Orthorhombic Cs2TiF2Br2Cl2 from first principles

Cs2TiF2Br2Cl2 was built from Cs2GeF2Cl4 (I4/mmm; itself a constructed crystal) by replacing 50% of the Cl by Br in an ordered pattern, then replacing Ge by Ti.

HSE06: hybrid DFT (VASP), gave the structure
r2SCAN: meta-GGA DFT (VASP), relaxed for itself
PET-MAD-S 1.6: machine-learned potential, relaxed for itself

Computing times, on virtual CPUs of a shared Intel Xeon server
Method | k-points | One run
HSE06 (VASP) | 2×2×2 | 10 min on 2 CPUs
r2SCAN (VASP) | 5×5×5 | 4 min on 6 CPUs
TM (VASP) | 5×5×5 | 7.1 min on 4 CPUs
PET-MAD-S 1.6 | n/a | under 1 s on 1 CPU
One run is the wall time to compute the 9-atom cell from scratch, at fixed geometry with those k-points, plus any analysis of its bands, orbitals and charges, which differs between methods. Semilocal runs correct the energies, forces and stresses of HSE06 (VASP) for a coarse k-mesh, and a single run's time leaves them out.

A machine-learned potential finds that this structure, once disturbed, distorts and gains at least 6 meV per atom. The formation energy's elemental references include the Br2 molecule. The HSE06 k-mesh is coarse, which can put its gap about 0.05 eV off.

The crystal is orthorhombic (Fmmm). Its primitive cell in POSCAR format:
Cs2TiF2Br2Cl2
1.0
-3.8303 3.8303 5.1607
3.8303 -3.8303 5.1607
3.6416 3.6416 -5.1607
F Br Cl Ti Cs
2 2 2 1 2
Direct
0.1767 0.1767 0
0.8233 0.8233 0
0.2472 0.2472 0.4944
0.7528 0.7528 0.5056
0.2184 0.7816 0
0.7816 0.2184 0
0 0 0
0.75 0.25 0.5
0.25 0.75 0.5

Cs has 4 Br at 3.74 and 4 Cl at 3.66 Å; Ti has 2 Br at 2.55, 2 Cl at 2.37 and 2 F at 1.82 Å.

Property | HSE06 | r2SCAN | PET-MAD-S 1.6
Band gap (eV) | 3.21 | 2.11 | n/a
Formation energy (eV/atom) | −2.374 | −2.513 | −2.528
Volume per atom (Å³) | 31.99 | 30.50 | 30.13

In HSE06 the gap is indirect; the valence edge is mainly Br p and Cl p; the conduction edge is mainly Ti d.

At 0 K, PET-MAD-S 1.6 finds it unstable, with imaginary vibration at the zone centre (down to 29i cm⁻¹).